Relaxed crystal structures

Mn2GeTaSe6 (R-3m), relaxed in r2SCAN+rVV10:
{"group": "R-3m", "cell": {"a": 3.515, "c": 61.381}, "sites": [["Mn", "6c", 0, 0, 0.4009], ["Ge", "3a", 0, 0, 0], ["Ta", "3b", 0, 0, 0.5], ["Se", "6c", 0, 0, 0.0439], ["Se", "6c", 0, 0, 0.1403], ["Se", "6c", 0, 0, 0.2427]]}

Mn2GeTaSe6 (P3), relaxed in r2SCAN+rVV10:
{"group": "P3", "cell": {"a": 6.391, "c": 12.712}, "sites": [["Ge", "1a", 0, 0, 0.094], ["Ge", "1a", 0, 0, 0.9072], ["Mn", "1b", "1/3", "2/3", 0.9912], ["Mn", "1c", "2/3", "1/3", -0.0128], ["Mn", "1b", "1/3", "2/3", 0.2585], ["Mn", "1b", "1/3", "2/3", 0.5066], ["Ta", "1a", 0, 0, 0.5079], ["Ta", "1c", "2/3", "1/3", 0.5029], ["Se", "3d", 0.3619, 0.0047, 0.135], ["Se", "3d", 0.6429, -0.0026, 0.8617], ["Se", "3d", 0.99, 0.668, 0.3818], ["Se", "3d", 0.6768, 0.6656, 0.622]]}

Mn2GeTaSe6 (P312), relaxed in r2SCAN+rVV10:
{"group": "P312", "cell": {"a": 6.756, "c": 25.592}, "sites": [["Mn", "1a", 0, 0, 0], ["Mn", "1c", "1/3", "2/3", 0], ["Mn", "6l", 0.0211, 0.334, 0.1108], ["Ge", "2g", 0, 0, 0.2632], ["Ge", "2h", "1/3", "2/3", 0.2641], ["Ta", "1f", "2/3", "1/3", 0.5], ["Ta", "3k", 0.1664, 0.8336, 0.5], ["Se", "2g", 0, 0, 0.171], ["Se", "2g", 0, 0, 0.4337], ["Se", "2h", "1/3", "2/3", 0.1717], ["Se", "6l", 0.0002, 0.499, 0.5659], ["Se", "6l", 0.0187, 0.332, 0.3007], ["Se", "6l", 0.3412, 0.0078, 0.9403]]}

Mn2GeTaSe6 (R-3), relaxed in r2SCAN+rVV10:
{"group": "R-3", "cell": {"a": 6.486, "c": 37.486}, "sites": [["Ge", "6c", 0, 0, 0.0319], ["Mn", "6c", 0, 0, 0.3316], ["Mn", "6c", 0, 0, 0.426], ["Ta", "6c", 0, 0, 0.1715], ["Se", "18f", 0.351, -0.007, 0.0459], ["Se", "18f", 0.9828, 0.6721, 0.1273]]}

Mn2GeTaSe6 (P3m1), relaxed in r2SCAN+rVV10:
{"group": "P3m1", "cell": {"a": 3.595, "c": 75.637}, "sites": [["Ta", "1a", 0, 0, 0.0218], ["Ta", "1a", 0, 0, 0.1057], ["Ta", "1a", 0, 0, 0.1895], ["Ta", "1a", 0, 0, 0.2726], ["Mn", "1a", 0, 0, 0.3167], ["Mn", "1a", 0, 0, 0.3592], ["Mn", "1a", 0, 0, 0.4019], ["Mn", "1a", 0, 0, 0.4445], ["Mn", "1a", 0, 0, 0.4872], ["Mn", "1a", 0, 0, 0.5299], ["Mn", "1a", 0, 0, 0.5726], ["Mn", "1a", 0, 0, 0.6161], ["Ge", "1a", 0, 0, 0.6956], ["Ge", "1a", 0, 0, 0.7769], ["Ge", "1a", 0, 0, 0.8583], ["Ge", "1a", 0, 0, 0.9396], ["Se", "1b", "1/3", "2/3", 0.0003], ["Se", "1b", "1/3", "2/3", 0.0433], ["Se", "1c", "2/3", "1/3", 0.0842], ["Se", "1c", "2/3", "1/3", 0.1272], ["Se", "1b", "1/3", "2/3", 0.168], ["Se", "1b", "1/3", "2/3", 0.2109], ["Se", "1c", "2/3", "1/3", 0.2515], ["Se", "1c", "2/3", "1/3", 0.2944], ["Se", "1b", "1/3", "2/3", 0.3375], ["Se", "1c", "2/3", "1/3", 0.3801], ["Se", "1b", "1/3", "2/3", 0.4228], ["Se", "1c", "2/3", "1/3", 0.4655], ["Se", "1b", "1/3", "2/3", 0.5082], ["Se", "1c", "2/3", "1/3", 0.5509], ["Se", "1b", "1/3", "2/3", 0.5937], ["Se", "1c", "2/3", "1/3", 0.6344], ["Se", "1b", "1/3", "2/3", 0.6759], ["Se", "1c", "2/3", "1/3", 0.7153], ["Se", "1b", "1/3", "2/3", 0.7572], ["Se", "1c", "2/3", "1/3", 0.7966], ["Se", "1b", "1/3", "2/3", 0.8386], ["Se", "1c", "2/3", "1/3", 0.878], ["Se", "1b", "1/3", "2/3", 0.9199], ["Se", "1c", "2/3", "1/3", 0.9593]]}

Mn2GeTaSe6 (Pm), relaxed in r2SCAN+rVV10:
{"group": "Pm", "cell": {"a": 38.894, "b": 7.437, "c": 6.308, "beta": 90.37}, "sites": [["Mn", "2c", 0, 0.2481, 0.5], ["Mn", "2c", 0.173, 0.2502, 0.0064], ["Mn", "2c", 0.3463, 0.2488, 0.5132], ["Mn", "2c", 0.5188, 0.2572, 0.0318], ["Mn", "1a", 0.0927, 0, 0.5], ["Mn", "1a", 0.2658, 0, 0.013], ["Mn", "1b", 0.08, 0.5, 0.0006], ["Mn", "1a", 0.4403, 0, 0.5194], ["Mn", "1b", 0.2535, 0.5, 0.5124], ["Mn", "1a", 0.6066, 0, 0.0359], ["Mn", "1b", 0.4257, 0.5, 0.0119], ["Mn", "1a", 0.9171, 0, -0.0098], ["Ge", "1a", 0.0296, 0, 0.0877], ["Ge", "1b", 0.9691, 0.5, 0.9137], ["Ge", "1a", 0.2033, 0, 0.4208], ["Ge", "1b", 0.1428, 0.5, 0.5925], ["Ge", "1a", 0.3767, 0, 0.1038], ["Ge", "1b", 0.316, 0.5, 0.9257], ["Ge", "1a", 0.5501, 0, 0.4506], ["Ge", "1b", 0.4919, 0.5, 0.6118], ["Ta", "1b", 0.6098, 0.5, 0.5382], ["Ta", "2c", 0.6757, 0.2698, 0.5188], ["Ta", "1a", 0.7678, 0, 0.5301], ["Ta", "1b", 0.7545, 0.5, 0.4909], ["Ta", "2c", 0.8397, 0.2571, 0.5057], ["Ta", "1b", 0.9032, 0.5, 0.4789], ["Se", "1a", 0.0328, 0, 0.7181], ["Se", "1b", 0.9671, 0.5, 0.2878], ["Se", "1a", 0.9736, 0, 0.234], ["Se", "1b", 0.0249, 0.5, 0.7618], ["Se", "2c", 0.0578, 0.2439, 0.2587], ["Se", "2c", 0.9415, 0.2594, 0.732], ["Se", "1a", 0.2058, 0, 0.7903], ["Se", "1b", 0.1402, 0.5, 0.223], ["Se", "1a", 0.1476, 0, 0.2621], ["Se", "1b", 0.1985, 0.5, 0.7507], ["Se", "2c", 0.2312, 0.2445, 0.2523], ["Se", "2c", 0.1149, 0.2556, 0.7609], ["Se", "1a", 0.38, 0, 0.7337], ["Se", "1b", 0.3137, 0.5, 0.295], ["Se", "1a", 0.3209, 0, 0.2562], ["Se", "1b", 0.3715, 0.5, 0.7696], ["Se", "2c", 0.4047, 0.2436, 0.2757], ["Se", "2c", 0.2882, 0.2552, 0.7546], ["Se", "1a", 0.5482, 0, 0.8214], ["Se", "1b", 0.4851, 0.5, 0.2424], ["Se", "1a", 0.4949, 0, 0.2832], ["Se", "1b", 0.5483, 0.5, 0.7703], ["Se", "2c", 0.5758, 0.2575, 0.2822], ["Se", "2c", 0.4622, 0.2591, 0.78], ["Se", "2c", 0.6281, 0.2513, 0.7784], ["Se", "1a", 0.6577, 0, 0.2796], ["Se", "1b", 0.6545, 0.5, 0.2386], ["Se", "1a", 0.707, 0, 0.7327], ["Se", "1b", 0.7072, 0.5, 0.7673], ["Se", "2c", 0.7332, 0.2427, 0.2762], ["Se", "2c", 0.785, 0.2589, 0.7605], ["Se", "1a", 0.8131, 0, 0.2496], ["Se", "1b", 0.8096, 0.5, 0.2645], ["Se", "1a", 0.8636, 0, 0.7402], ["Se", "1b", 0.8596, 0.5, 0.7765], ["Se", "2c", 0.8892, 0.2455, 0.2454]]}

Mn2GeTaSe6 (Pnma), relaxed in r2SCAN+rVV10:
{"group": "Pnma", "cell": {"a": 38.573, "b": 7.426, "c": 6.301}, "sites": [["Mn", "4c", 0.0757, 0.25, 0.495], ["Mn", "4c", 0.2417, 0.25, 0.0062], ["Mn", "8d", 0.1636, 0.5129, 0.492], ["Ge", "4c", 0.1315, 0.25, 0.0738], ["Ge", "4c", 0.3086, 0.25, 0.41], ["Ta", "4a", 0, 0, 0], ["Ta", "4c", 0.4303, 0.25, 0.4812], ["Se", "4c", 0.0265, 0.25, 0.2297], ["Se", "4c", 0.1344, 0.25, 0.7031], ["Se", "4c", 0.1868, 0.25, 0.2424], ["Se", "4c", 0.3015, 0.25, 0.779], ["Se", "4c", 0.3658, 0.25, 0.2593], ["Se", "4c", 0.4762, 0.25, 0.7627], ["Se", "8d", 0.0528, 0.5034, 0.7465], ["Se", "8d", 0.1061, 0.509, 0.2411], ["Se", "8d", 0.221, 0.5086, 0.7412]]}

Mn2GeTaSe6 (P-1), relaxed in r2SCAN+rVV10:
{"group": "P-1", "cell": {"a": 29.21, "b": 7.452, "c": 6.277, "alpha": 90.1, "beta": 90.48, "gamma": 86.32}, "sites": [["Mn", "1a", 0, 0, 0], ["Mn", "1c", 0, 0.5, 0], ["Mn", "2i", 0.1243, 0.2192, 0.0062], ["Mn", "2i", 0.1071, 0.7233, 0.5073], ["Mn", "2i", 0.2308, 0.9395, 0.5074], ["Mn", "2i", 0.2312, 0.4457, 0.5065], ["Mn", "2i", 0.3434, 0.6608, 0.0168], ["Ge", "2i", 0.0405, 0.2399, 0.4139], ["Ge", "2i", 0.1919, 0.7016, 0.9189], ["Ge", "2i", 0.2726, 0.1808, 0.0954], ["Ta", "2i", 0.3595, 0.1594, 0.5325], ["Ta", "2i", 0.4458, 0.8877, 0.5017], ["Ta", "2i", 0.4553, 0.3851, 0.5087], ["Se", "2i", 0.0439, 0.2388, 0.7846], ["Se", "2i", 0.0338, 0.7413, 0.7448], ["Se", "2i", 0.0778, 0.9862, 0.2456], ["Se", "2i", 0.0778, 0.4748, 0.2458], ["Se", "2i", 0.1871, 0.7032, 0.2896], ["Se", "2i", 0.2745, 0.1817, 0.7192], ["Se", "2i", 0.1979, 0.2009, 0.2459], ["Se", "2i", 0.2668, 0.6832, 0.7744], ["Se", "2i", 0.1539, 0.9548, 0.7486], ["Se", "2i", 0.154, 0.4675, 0.7478], ["Se", "2i", 0.309, 0.9304, 0.2766], ["Se", "2i", 0.3097, 0.4123, 0.2762], ["Se", "2i", 0.379, 0.9008, 0.766], ["Se", "2i", 0.3803, 0.4077, 0.7559], ["Se", "2i", 0.4176, 0.1479, 0.2436], ["Se", "2i", 0.4133, 0.6437, 0.272], ["Se", "2i", 0.4841, 0.126, 0.7529], ["Se", "2i", 0.4809, 0.6311, 0.7653]]}

Mn2GeTaSe6 (Pm), relaxed in r2SCAN+rVV10:
{"group": "Pm", "cell": {"a": 78.542, "b": 3.645, "c": 6.28, "beta": 89.12}, "sites": [["Ta", "1a", 0.001, 0, 0], ["Ta", "1b", 0.0376, 0.5, 0.001], ["Ta", "1a", 0.0711, 0, 0.0177], ["Ta", "1b", 0.1086, 0.5, 0.0218], ["Ta", "1a", 0.1526, 0, 0.0215], ["Ta", "1b", 0.19, 0.5, 0.0255], ["Ta", "1a", 0.2236, 0, 0.0421], ["Ta", "1b", 0.2602, 0.5, 0.0431], ["Mn", "1a", 0.3042, 0, 0.0373], ["Mn", "1a", 0.3032, 0, 0.5306], ["Mn", "1b", 0.346, 0.5, 0.0223], ["Mn", "1b", 0.3461, 0.5, 0.5244], ["Mn", "1a", 0.3882, 0, 0.0171], ["Mn", "1a", 0.3888, 0, 0.5152], ["Mn", "1b", 0.4288, 0.5, 0.0035], ["Mn", "1b", 0.433, 0.5, 0.518], ["Mn", "1a", 0.4729, 0, -0.0148], ["Mn", "1a", 0.8308, 0, 0.0498], ["Mn", "1b", 0.8748, 0.5, 0.0312], ["Mn", "1b", 0.8706, 0.5, 0.5168], ["Mn", "1a", 0.9154, 0, 0.0195], ["Mn", "1a", 0.9148, 0, 0.5199], ["Mn", "1b", 0.9571, 0.5, 0.0061], ["Mn", "1b", 0.958, 0.5, 0.512], ["Ge", "1b", 0.4878, 0.5, 0.4404], ["Ge", "1b", 0.5762, 0.5, 0.411], ["Ge", "1b", 0.5502, 0.5, 0.9155], ["Ge", "1b", 0.6648, 0.5, 0.3938], ["Ge", "1b", 0.6388, 0.5, 0.8989], ["Ge", "1b", 0.7535, 0.5, 0.3764], ["Ge", "1b", 0.7275, 0.5, 0.882], ["Ge", "1b", 0.8156, 0.5, 0.5959], ["Se", "1b", 0.9851, 0.5, 0.2301], ["Se", "1b", 0.0107, 0.5, 0.7396], ["Se", "1a", 0.024, 0, 0.2626], ["Se", "1a", 0.048, 0, 0.7369], ["Se", "1b", 0.061, 0.5, 0.2816], ["Se", "1b", 0.0853, 0.5, 0.759], ["Se", "1a", 0.0981, 0, 0.2803], ["Se", "1a", 0.1242, 0, 0.7885], ["Se", "1b", 0.137, 0.5, 0.2548], ["Se", "1b", 0.1631, 0.5, 0.7629], ["Se", "1a", 0.1759, 0, 0.2842], ["Se", "1a", 0.2002, 0, 0.7615], ["Se", "1b", 0.2132, 0.5, 0.3062], ["Se", "1b", 0.2372, 0.5, 0.7805], ["Se", "1a", 0.2505, 0, 0.3034], ["Se", "1a", 0.2761, 0, 0.8132], ["Se", "1b", 0.2897, 0.5, 0.2863], ["Se", "1b", 0.3181, 0.5, 0.7742], ["Se", "1a", 0.3322, 0, 0.2767], ["Se", "1a", 0.3605, 0, 0.7707], ["Se", "1b", 0.3745, 0.5, 0.2695], ["Se", "1b", 0.4025, 0.5, 0.7628], ["Se", "1a", 0.4175, 0, 0.2722], ["Se", "1a", 0.445, 0, 0.7744], ["Se", "1b", 0.4609, 0.5, 0.266], ["Se", "1b", 0.4916, 0.5, 0.8033], ["Se", "1a", 0.503, 0, 0.2758], ["Se", "1a", 0.5334, 0, 0.7922], ["Se", "1b", 0.5479, 0.5, 0.2939], ["Se", "1b", 0.5785, 0.5, 0.7879], ["Se", "1a", 0.5927, 0, 0.2766], ["Se", "1a", 0.6223, 0, 0.771], ["Se", "1b", 0.6365, 0.5, 0.2768], ["Se", "1b", 0.6671, 0.5, 0.7709], ["Se", "1a", 0.6814, 0, 0.2597], ["Se", "1a", 0.711, 0, 0.7539], ["Se", "1b", 0.7252, 0.5, 0.2598], ["Se", "1b", 0.7558, 0.5, 0.7538], ["Se", "1a", 0.7703, 0, 0.2473], ["Se", "1a", 0.8006, 0, 0.762], ["Se", "1b", 0.8121, 0.5, 0.2324], ["Se", "1b", 0.8426, 0.5, 0.7685], ["Se", "1a", 0.8586, 0, 0.2602], ["Se", "1a", 0.886, 0, 0.7624], ["Se", "1b", 0.9011, 0.5, 0.2721], ["Se", "1b", 0.9289, 0.5, 0.7654], ["Se", "1a", 0.9432, 0, 0.2696], ["Se", "1a", 0.9715, 0, 0.757]]}

Mn2GeTaSe6 (P-1), relaxed in r2SCAN+rVV10:
{"group": "P-1", "cell": {"a": 9.956, "b": 7.563, "c": 6.203, "alpha": 88.31, "beta": 88.87, "gamma": 79.33}, "sites": [["Mn", "1a", 0, 0, 0], ["Mn", "1c", 0, 0.5, 0], ["Mn", "2i", 0.3348, 0.6543, 0.4953], ["Ge", "2i", 0.1201, 0.2189, 0.4108], ["Ta", "2i", 0.3816, 0.1472, 0.9792], ["Se", "2i", 0.1289, 0.221, 0.7883], ["Se", "2i", 0.1038, 0.7272, 0.7309], ["Se", "2i", 0.2291, 0.9524, 0.2366], ["Se", "2i", 0.2343, 0.429, 0.227], ["Se", "2i", 0.4401, 0.8863, 0.7398], ["Se", "2i", 0.4473, 0.3906, 0.7516]]}

Mn2GeTaSe6 (C2/m), relaxed in r2SCAN+rVV10:
{"group": "C2/m", "cell": {"a": 77.897, "b": 7.449, "c": 6.301, "beta": 90.56}, "sites": [["Mn", "2a", 0, 0, 0], ["Mn", "2d", 0, 0.5, 0.5], ["Mn", "8j", 0.0434, 0.2568, 0.0011], ["Mn", "4i", 0.0898, 0.5, 0.0148], ["Mn", "4i", 0.083, 0, 0.5127], ["Mn", "8j", 0.1295, 0.2474, 0.5162], ["Mn", "4i", 0.171, 0, 0.0285], ["Ge", "4i", 0.0279, 0, 0.5881], ["Ge", "4i", 0.0576, 0.5, 0.4163], ["Ge", "4i", 0.1147, 0, 0.9272], ["Ge", "4i", 0.145, 0.5, 0.1028], ["Ta", "4i", 0.1778, 0.5, 0.5381], ["Ta", "8j", 0.2094, 0.2601, 0.5125], ["Ta", "4i", 0.2443, 0, 0.4868], ["Se", "4i", 0.0288, 0, 0.2192], ["Se", "4i", 0.0601, 0.5, 0.7859], ["Se", "4i", 0.0296, 0.5, 0.2595], ["Se", "4i", 0.0556, 0, 0.7509], ["Se", "8j", 0.0146, 0.252, 0.7522], ["Se", "8j", 0.0722, 0.2577, 0.2515], ["Se", "4i", 0.113, 0, 0.2972], ["Se", "4i", 0.1459, 0.5, 0.7287], ["Se", "4i", 0.1171, 0.5, 0.2548], ["Se", "4i", 0.1427, 0, 0.7827], ["Se", "8j", 0.1006, 0.2432, 0.7558], ["Se", "8j", 0.1587, 0.2592, 0.2848], ["Se", "8j", 0.1848, 0.2459, 0.772], ["Se", "4i", 0.1994, 0.5, 0.2383], ["Se", "4i", 0.198, 0, 0.2746], ["Se", "4i", 0.2259, 0.5, 0.7347], ["Se", "4i", 0.2224, 0, 0.7695], ["Se", "8j", 0.2371, 0.2643, 0.262]]}

Mn2GeTaSe6 (P3), relaxed in r2SCAN+rVV10:
{"group": "P3", "cell": {"a": 6.478, "c": 12.474}, "sites": [["Ge", "1a", 0, 0, 0.0957], ["Ge", "1a", 0, 0, 0.904], ["Mn", "1b", "1/3", "2/3", -0.0003], ["Mn", "1c", "2/3", "1/3", -0.0003], ["Mn", "1b", "1/3", "2/3", 0.2748], ["Mn", "1b", "1/3", "2/3", 0.725], ["Ta", "1a", 0, 0, 0.5119], ["Ta", "1c", "2/3", "1/3", 0.4873], ["Se", "3d", 0.3551, 0.0013, 0.1387], ["Se", "3d", -0.0015, 0.645, 0.8607], ["Se", "3d", 0.9827, 0.6707, 0.3812], ["Se", "3d", 0.6828, 0.663, 0.6173]]}

Mn2GeTaSe6 (P21/m), relaxed in r2SCAN+rVV10:
{"group": "P2_1/m", "cell": {"a": 6.616, "b": 3.624, "c": 36.423, "beta": 93.65}, "sites": [["Mn", "2e", 0.096, 0.25, 0.0447], ["Mn", "2e", 0.7123, 0.25, 0.7902], ["Mn", "2e", 0.7865, 0.25, 0.1308], ["Mn", "2e", 0.8419, 0.25, 0.2139], ["Ge", "2e", 0.2254, 0.25, 0.2992], ["Ge", "2e", 0.4155, 0.25, 0.9528], ["Ta", "2e", 0.0402, 0.25, 0.4641], ["Ta", "2e", 0.8783, 0.25, 0.6134], ["Se", "2e", 0.0689, 0.25, 0.9139], ["Se", "2e", 0.1343, 0.25, 0.1696], ["Se", "2e", 0.1766, 0.25, 0.5746], ["Se", "2e", 0.3598, 0.25, 0.8282], ["Se", "2e", 0.3438, 0.25, 0.4189], ["Se", "2e", 0.4417, 0.25, 0.0865], ["Se", "2e", 0.4759, 0.25, 0.2455], ["Se", "2e", 0.5958, 0.25, 0.6634], ["Se", "2e", 0.7335, 0.25, 0.5031], ["Se", "2e", 0.7683, 0.25, 0.9976], ["Se", "2e", 0.9398, 0.25, 0.3447], ["Se", "2e", 1.0038, 0.25, 0.7426]]}
